Relaxed surfaces of MnMgLiGa2In12As16 (Fmm2)

Miller indices refer to the conventional cell with roughly a = 17.0 Å, b = 17.0 Å, c = 12.1 Å. A slab's termination, or an adsorbate's site, needn't be the most stable one. Unless it was free, the lattice is the bulk crystal's, which may come from another functional.

A (111) slab (32 As, 4 Ga, 24 In, 2 Li, 2 Mg and 2 Mn atoms, net moment 8.1 μB), relaxed in r2SCAN+rVV10 with the first 33 atoms held:
66
Lattice="10.405 0 0 -3.4897 9.8191 0 0 0 29.4092" pbc="T T F"
As 2.502 0.013 11.461
As -0.805 2.32 11.513
In 6.957 2.437 11.452
Mn 3.504 4.894 11.491
As 5.999 4.885 11.506
As 2.641 7.276 11.464
In -0.032 7.377 11.546
Ga -3.457 9.813 11.474
As 2.698 3.712 13.535
As 6.115 8.641 13.482
In 3.495 1.207 13.581
As 6.095 1.236 13.59
In 0.086 3.668 13.612
In 6.957 6.154 13.599
In 3.47 8.609 13.583
As -0.805 6.16 13.732
As -0.824 2.433 15.749
Mg 6.945 2.47 15.685
In 3.495 4.924 15.729
As 6.095 4.902 15.708
Ga 0.033 7.355 15.728
As 2.502 7.357 15.704
As -0.759 9.697 15.738
In -3.376 9.779 15.677
As -0.801 6.201 17.745
In 6.96 6.13 17.824
In 3.517 1.189 17.902
As 6.147 1.213 17.862
Li 8.723 1.218 17.853
In 0.114 3.731 17.856
In 3.458 8.51 17.874
As 6.131 8.631 17.921
As 2.731 3.719 17.957
As 2.678 0.244 6.824
As 9.468 2.601 6.998
As 6.344 4.873 7.015
As 2.65 7.327 7.109
Mg 0.072 7.743 7.475
In 0.244 0.364 7.641
In 3.862 5.093 7.662
Ga 7.195 2.736 7.777
In 3.392 1.127 9.181
As 6.055 1.227 9.275
In -0.07 3.592 9.299
As -0.845 6.139 9.346
Li 1.72 6.104 9.317
In 6.933 6.065 9.336
In 3.517 8.579 9.251
As 2.617 3.655 9.516
As 6.14 8.605 9.474
As -0.802 2.337 19.993
Ga 3.52 4.852 20.03
As 5.997 4.884 19.952
As 2.661 7.179 19.987
In 0.012 7.327 20.031
As -0.997 9.764 19.983
In 6.921 2.404 20.143
Mn 6.897 9.733 20.118
In 3.743 1.526 21.613
In 0.33 4.051 21.595
In 7.17 6.49 21.635
In 3.749 8.873 21.654
As 2.856 3.91 22.202
As 6.23 8.78 22.337
As 6.195 1.309 22.442
As -0.742 6.28 22.351

A (111) slab (32 As, 4 Ga, 24 In, 2 Li, 2 Mg and 2 Mn atoms, net moment 8.2 μB), relaxed in r2SCAN+rVV10 with the first 33 atoms held:
66
Lattice="10.405 0 0 -3.4897 9.8191 0 0 0 29.4178" pbc="T T F"
As 6.115 1.297 11.434
In 3.47 1.226 11.512
As -0.833 6.128 11.55
Li 1.744 6.133 11.541
In 3.54 8.646 11.544
In -0.032 3.606 11.562
As 2.641 3.727 11.609
In 6.942 6.105 11.59
As 6.157 8.634 11.645
In 6.957 2.437 13.647
As 2.502 0.013 13.656
As -0.805 2.32 13.708
Mn 3.504 4.894 13.686
As 5.999 4.885 13.701
As 2.641 7.276 13.66
In -0.032 7.377 13.741
Ga -3.457 9.813 13.67
As 2.698 3.712 15.73
As 6.115 8.641 15.677
In 3.495 1.207 15.776
As 6.095 1.236 15.785
In 0.086 3.668 15.807
In 6.957 6.154 15.795
In 3.47 8.609 15.778
As -0.805 6.16 15.927
As -0.824 2.433 17.944
Mg 6.945 2.47 17.88
In 3.495 4.924 17.924
As 6.095 4.902 17.903
Ga 0.033 7.355 17.923
As 2.502 7.357 17.899
As -0.759 9.697 17.933
In -3.376 9.779 17.872
As -0.769 6.247 6.894
As 2.678 3.83 6.979
As 6.199 8.691 7.044
As 6.262 1.505 7.185
In 0.168 4.006 7.705
In 7.218 6.38 7.714
In 3.713 1.591 7.775
In 3.747 8.985 7.796
Mg -0.07 7.276 9.212
In 3.494 4.846 9.278
In -3.481 9.798 9.344
Ga 6.925 2.426 9.363
As 9.402 2.418 9.428
As 2.567 7.334 9.425
As -0.866 9.74 9.41
As 6.126 4.77 9.462
As -0.831 6.144 19.913
As 6.077 1.17 20.024
Li 8.671 1.187 20.03
As 2.703 3.649 20.129
In 0.072 3.674 20.114
In 6.923 6.088 20.086
In 3.449 8.467 20.146
As 6.146 8.618 20.111
In 3.443 1.088 20.198
Ga 3.741 5.201 21.656
In 0.345 7.572 21.74
In 6.99 2.856 21.792
Mn 0.254 0.247 21.862
As 9.533 2.404 22.252
As 6.036 5.159 22.439
As 2.826 7.293 22.449
As -0.883 9.751 22.412

A (100) slab (32 As, 4 Ga, 24 In, 2 Li, 2 Mg and 2 Mn atoms, net moment 8.1 μB), relaxed in r2SCAN+rVV10 with the first 33 atoms held:
66
Lattice="10.405 0 0 -3.4256 9.825 0 0 0 29.3232" pbc="T T F"
Mn 0.014 0.02 11.434
As 2.509 0.037 11.434
As -0.791 2.381 11.434
In 7.001 2.47 11.434
Mg 3.455 4.864 11.434
As 6.092 4.938 11.434
In 0.027 7.424 11.434
As 2.657 7.378 11.434
Li 5.233 7.367 11.434
As 6.131 8.63 13.483
In 3.468 1.215 13.58
In 0.006 3.674 13.58
As 2.605 3.667 13.55
In 7.029 6.113 13.611
In 3.458 8.65 13.611
As 6.11 1.327 13.651
As -0.759 6.207 13.651
As 9.417 2.435 15.674
Ga 6.948 2.457 15.684
As 6.115 4.781 15.695
In 3.47 4.885 15.672
As 2.502 7.348 15.695
Ga 0.033 7.37 15.684
As -0.801 9.694 15.674
In 6.96 9.797 15.697
As 6.157 1.294 17.718
As -0.805 6.24 17.718
In 3.54 1.2 17.758
In -0.032 3.737 17.758
In 6.957 6.127 17.789
In 3.495 8.587 17.789
As 6.095 8.58 17.819
As 2.641 3.717 17.886
As 9.447 2.567 6.939
As 6.225 4.903 6.924
As 2.581 7.492 6.924
As -0.686 9.765 6.939
In 0.234 0.329 7.631
In 3.698 5.205 7.625
Ga 7.146 2.791 7.698
Ga 0.283 7.666 7.698
In 3.432 1.163 9.195
In -0.032 3.624 9.195
In 6.987 6.079 9.173
In 3.44 8.599 9.173
As 6.076 1.283 9.267
As 2.575 3.625 9.324
As -0.789 6.16 9.267
As 6.103 8.592 9.393
Li 1.706 2.402 19.929
As 9.543 2.415 19.912
As 5.958 4.917 19.912
As 2.682 7.245 19.912
As -0.861 9.806 19.912
In 6.904 2.464 19.997
Mn 3.464 4.877 19.987
In 0.054 7.33 19.997
Mg 6.888 9.696 20.077
In 3.849 1.452 21.644
In 0.104 4.112 21.644
In 7.117 6.503 21.619
In 3.798 8.861 21.619
As 2.682 3.776 22.058
As 6.304 1.376 22.355
As -0.776 6.405 22.355
As 6.215 8.749 22.439

A (010) slab (32 As, 4 Ga, 24 In, 2 Li, 2 Mg and 2 Mn atoms, net moment 8 μB), relaxed in r2SCAN+rVV10 with the first 33 atoms held:
66
Lattice="10.4208 0 0 -3.4519 9.8325 0 0 0 29.3161" pbc="T T F"
Mg 0.035 0.049 11.448
As 2.61 0.022 11.448
As -0.844 2.47 11.448
In 6.982 2.478 11.448
Mn 3.47 4.896 11.448
As 6.004 4.927 11.448
As 2.66 7.297 11.448
In 0.026 7.409 11.448
Li 5.228 7.376 11.448
As 2.627 3.706 13.472
In 3.502 1.229 13.571
In -0.001 3.711 13.571
In 6.994 6.103 13.638
In 3.441 8.621 13.638
As 6.086 8.586 13.554
As 6.127 1.311 13.664
As -0.793 6.215 13.664
As 9.424 2.429 15.661
Ga 6.952 2.457 15.689
As 6.106 4.78 15.717
In 3.46 4.882 15.653
As 2.488 7.345 15.717
Ga 0.016 7.374 15.689
As -0.83 9.697 15.661
In 6.945 9.798 15.725
In 3.51 1.186 17.74
As 6.144 1.299 17.714
In -0.043 3.705 17.74
As -0.809 6.227 17.714
As 2.601 3.67 17.824
In 6.986 6.145 17.807
In 3.484 8.627 17.807
As 6.111 8.623 17.906
As 9.5 2.589 6.958
As 6.188 4.839 6.954
As 2.515 7.442 6.954
As -0.704 9.821 6.958
In 0.233 0.328 7.647
Ga 7.196 2.755 7.718
In 3.676 5.187 7.703
Ga 0.216 7.702 7.718
In 3.463 1.172 9.236
In -0.042 3.655 9.236
In 6.957 6.061 9.167
In 3.414 8.572 9.167
As 6.099 1.262 9.278
As -0.829 6.173 9.278
As 6.059 8.549 9.334
As 2.582 3.643 9.483
As 9.567 2.342 19.897
Li 1.717 2.422 19.947
As 6.058 4.919 19.923
As 2.634 7.345 19.923
As -0.959 9.802 19.897
In 6.927 2.456 19.992
Mg 3.476 4.905 20.034
In 0.023 7.35 19.992
Mn 6.919 9.762 20.012
In 7.23 6.505 21.576
In 3.743 8.977 21.576
In 3.778 1.455 21.671
In 0.121 4.046 21.671
As 2.631 3.712 22.231
As 6.246 8.812 22.194
As 6.258 1.43 22.362
As -0.724 6.378 22.362

A (131) slab (48 As, 6 Ga, 36 In, 3 Li, 3 Mg and 3 Mn atoms, net moment 12 μB), relaxed in r2SCAN+rVV10 with the first 42 atoms held:
99
Lattice="10.4208 0 0 0.0325 17.014 0 0 0 29.1527" pbc="T T F"
In 10.396 2.067 12.072
In 10.42 6.387 12.072
As 2.66 10.555 12.125
Li 5.228 10.623 12.085
In 0.026 10.652 12.069
In 0.05 14.876 12.089
As 2.675 14.994 12.128
As 2.622 2.011 12.178
As 2.627 6.433 12.16
As 6.127 4.261 13.188
In 3.502 4.236 13.31
Mn 3.47 8.473 13.322
As 6.004 8.5 13.306
As 6.086 12.722 13.308
Ga 3.5 16.997 13.312
As 5.972 16.958 13.302
In 3.441 12.794 13.364
In 6.893 2.087 14.468
In 6.982 6.378 14.527
As 9.577 6.37 14.531
As 9.538 2.099 14.558
In 6.994 10.611 14.619
As 9.628 10.722 14.585
As 9.591 14.735 14.58
In 6.945 14.855 14.586
As 2.692 17.003 15.645
Mg 0.035 4.271 15.738
As 2.627 8.451 15.669
In 0.058 16.918 15.723
As 2.61 4.248 15.752
In 10.42 8.504 15.753
As 2.488 12.725 15.802
Ga 10.436 12.735 15.763
As 6.112 2.032 17.027
In 3.478 2.128 16.971
Li 8.68 2.1 16.987
In 3.502 6.353 16.991
As 6.127 6.47 17.03
In 3.46 10.557 16.974
In 3.484 14.878 16.974
As 6.106 10.502 17.081
As 6.111 14.924 17.062
Li 1.84 2.081 6.896
As 10.179 15.208 7.079
As 9.484 1.724 7.685
As 2.895 12.715 8.031
As 2.592 0.036 8.195
As 2.666 4.205 8.216
As 2.703 8.426 8.152
In 7.938 15.281 8.233
Mn 0.231 0.018 8.648
In 0.519 13.243 8.731
In 0.288 3.718 8.973
As 6.179 6.166 9.347
As 6.184 2.314 9.357
Ga 0.797 8.461 9.364
As 6.118 10.605 9.489
In 3.403 14.876 9.482
In 3.512 10.637 9.555
In 3.539 2.105 9.659
In 3.561 6.304 9.67
As 6.037 14.988 9.851
In 6.631 8.354 10.655
Ga 6.715 4.259 10.761
As 9.43 8.524 10.848
Mg 6.904 12.685 10.788
As 9.515 12.765 10.822
As 9.491 16.97 10.79
In 6.781 0.314 10.859
As 9.264 4.254 11.018
As 9.639 12.782 18.14
As 9.474 17.002 18.145
Ga 6.94 8.437 18.245
As 9.455 8.513 18.209
In 6.989 12.734 18.2
As 9.509 4.135 18.326
In 6.827 4.291 18.303
Mn 6.917 16.971 18.269
In 0.197 6.341 19.007
As 2.543 2.26 19.511
As 2.532 14.759 19.487
In 10.331 14.969 19.511
As 2.575 10.599 19.591
In 10.34 10.64 19.558
In 10.301 1.969 19.659
As 2.752 6.248 19.654
Ga 3.889 4.133 20.228
In 3.995 8.54 20.226
In 3.53 16.985 20.153
Mg 3.829 12.718 20.296
As 6.504 8.181 20.682
As 5.994 16.911 20.685
As 6.152 4.435 20.922
As 6.319 12.636 20.871
In 7.843 10.464 20.956
In 7.18 2.052 21.311
In 7.434 14.898 21.38
As 9.566 1.246 22.106
As 9.754 15.781 22.058
